Relaxed structures from a DFT study of a free-standing (111) film of 2 cation layers cut from polar orthorhombic (Pca21) ZrO2; polar axis c, 1×2 cell, with 1 × (O²⁻ added on the positive face and O²⁻ taken off on the negative face) per 92 Å² cell, faces named by its polarization as cut

They can include metastable forms, forms that only their symmetry keeps from distorting, and reference structures, such as a clean host or a free molecule. Many lattices were held, and may come from another functional. Learned potentials proposed many of the starting structures, and made any amorphous part.

A film (32 O and 16 Zr atoms), relaxed in r2SCAN+rVV10:
48
Lattice="7.1749 0 0 7.1432 12.7555 0 0 0 19.1" pbc="T T F"
O 8.461 12.442 7.006
O 3.347 2.17 7.119
O 8.795 5.916 7.107
O 4.64 6.508 7.079
O 7.135 9.068 7.283
O 12.429 12.105 7.275
O 7.099 2.369 7.443
O 5.21 3.991 7.713
O 10.602 9.109 7.68
Zr 5.135 1.659 7.899
Zr 7.099 11.284 7.864
Zr 1.686 1.43 7.98
Zr 7.139 4.641 7.998
Zr 3.449 5.068 7.996
Zr 5.327 8.091 7.959
Zr 8.71 7.842 8.061
Zr 10.953 11.069 8.438
O 6.961 6.696 8.634
O 8.916 3.818 8.675
O 3.481 0.309 8.916
O 12.711 10.123 9.02
O 8.851 10.702 9.028
O 10.153 6.799 9.103
O 6.941 0.121 9.179
O 5.05 2.154 9.798
O 3.724 4.635 10.037
O 6.855 4.568 10.024
O 5.174 7.768 10.001
O 1.671 1.678 10.079
O 8.25 8.348 10.067
O 10.916 11.032 10.57
Zr 8.836 3.637 10.767
Zr 6.968 6.776 10.862
Zr 3.528 0.686 10.966
Zr 10.682 6.692 11.042
Zr 8.952 10.2 10.951
Zr 7.197 0.481 11.113
Zr 12.525 9.595 11.073
Zr 5.24 3.627 11.183
O 6.995 10.864 11.281
O 8.818 5.774 11.455
O 7.12 2.668 11.72
O 10.517 8.697 11.658
O 9.012 12.397 11.707
O 5.302 0.373 11.807
O 3.381 2.729 11.79
O 5.209 5.698 11.79
O 6.472 8.251 12.094

A film (32 O and 16 Zr atoms), relaxed in r2SCAN+rVV10:
48
Lattice="7.1749 0 0 7.1432 12.7555 0 0 0 19.5" pbc="T T F"
O 8.33 4.916 6.985
O 8.299 12.499 7.269
O 5.702 6.332 7.441
O 4.669 3.788 7.545
O 7.285 9.179 7.486
O 2.749 2.316 7.554
O 12.379 12.156 7.572
O 6.662 2.22 7.709
O 10.84 9.121 7.887
Zr 4.677 1.667 8.039
Zr 6.582 4.5 7.955
Zr 2.733 4.464 8.059
Zr 7.089 11.222 8.087
Zr 5.592 8.058 8.264
Zr 1.199 1.386 8.482
Zr 8.934 8.408 8.641
O 9.977 6.565 8.744
Zr 11.033 11.069 8.679
O 3.255 0.305 9.106
O 8.317 3.627 9.186
O 12.827 10.117 9.338
O 8.918 10.469 9.272
O 7.268 7.411 9.392
O 14.187 12.671 9.553
O 4.846 2.126 9.944
O 6.113 4.876 9.897
O 3.329 4.491 10.159
O 4.903 7.753 10.278
O 1.481 1.535 10.628
O 9.382 8.334 10.648
O 11.061 11.206 10.714
Zr 10.422 6.482 10.778
Zr 3.557 0.689 11.182
Zr 8.754 3.563 11.196
Zr 6.666 6.564 11.166
Zr 5.069 3.686 11.312
Zr 5.421 9.586 11.443
Zr 0.069 0.105 11.494
O 8.569 5.702 11.536
Zr 9.351 10.285 11.501
O 7.152 10.818 11.7
O 6.918 3.254 12.004
O 4.838 5.683 11.97
O 5.369 0.462 12.051
O 3.322 2.69 12.067
O 9.209 12.314 12.144
O 6.601 8.204 12.243
O 10.891 9.504 12.515

A film (32 O and 16 Zr atoms), relaxed in r2SCAN+rVV10:
48
Lattice="7.1749 0 0 7.1432 12.7555 0 0 0 19.3" pbc="T T F"
O 12.403 10.205 7.018
O 8.4 12.336 7.002
O 4.661 6.524 7.205
O 8.836 4.904 7.329
O 3.29 2.335 7.383
O 7.304 8.983 7.433
O 6.942 2.389 7.493
O 12.515 12.51 7.75
Zr 7.002 11.154 7.887
Zr 1.566 1.266 8.023
Zr 3.489 5.14 8.035
Zr 5.362 8.268 7.963
Zr 5.021 1.698 8.131
O 10.581 9.059 8.128
Zr 7.306 4.304 8.44
Zr 11.103 11.059 8.472
O 5.188 3.99 8.627
Zr 8.727 8.286 8.637
O 7.19 6.6 8.914
O 3.237 0.378 9.118
O 10.03 6.754 9.159
O 8.748 10.423 9.18
O 0.316 0.141 9.4
O 8.522 2.942 9.412
O 12.914 10.276 9.374
O 5.191 7.878 10.047
O 3.204 4.561 10.088
O 5.28 1.801 10.152
O 6.885 4.509 10.564
O 8.408 8.263 10.633
O 10.946 11.064 10.617
Zr 4.879 3.78 10.785
Zr 6.828 6.708 11.015
Zr 10.42 6.861 11.138
Zr 3.704 0.531 11.176
Zr 9.06 10.286 11.19
Zr 8.754 3.637 11.29
Zr 5.387 9.59 11.307
Zr 7.16 0.28 11.364
O 7.124 10.79 11.643
O 4.901 5.732 11.674
O 3.378 2.592 11.769
O 8.775 5.785 11.812
O 9.103 12.404 11.836
O 10.58 8.823 11.887
O 7.664 2.139 11.998
O 12.447 12.751 12.135
O 6.312 8.144 12.298
